Relaxed surfaces of RhCoTlO4 (P21/m)

Miller indices refer to the conventional cell with roughly a = 5.2 Å, b = 5.7 Å, c = 6.7 Å, beta = 104.9°. A slab's termination, or an adsorbate's site, needn't be the most stable one. Unless it was free, the lattice is the bulk crystal's, which may come from another functional.

A (001) slab (4 Co, 16 O, 4 Rh and 4 Tl atoms), relaxed in r2SCAN:
28
Lattice="5.1597 0 0 0 5.7103 0 0 0 27.1986" pbc="T T F"
Tl 4.037 4.283 7.438
O 2.335 4.283 9.337
O 2.238 1.428 9.395
O 4.68 2.894 9.409
O 4.68 5.671 9.409
Co 3.866 1.428 10.336
Rh 1.31 2.896 10.362
Co 3.89 4.283 10.436
Rh 1.31 5.669 10.362
O 3.076 0.011 11.343
O 0.351 1.428 11.322
O 3.076 2.844 11.343
O 0.314 4.283 11.439
Tl 4.113 1.428 13.522
Tl 1.94 4.283 13.679
O 0.579 1.428 15.762
O 2.977 2.866 15.858
O 0.542 4.283 15.879
O 2.977 5.699 15.858
Rh 4.743 0.041 16.84
Co 2.162 1.428 16.765
Rh 4.743 2.814 16.84
Co 2.187 4.283 16.865
O 1.372 0.039 17.792
O 1.372 2.816 17.792
O 3.815 4.283 17.807
O 3.717 1.428 17.865
Tl 2.015 1.428 19.763
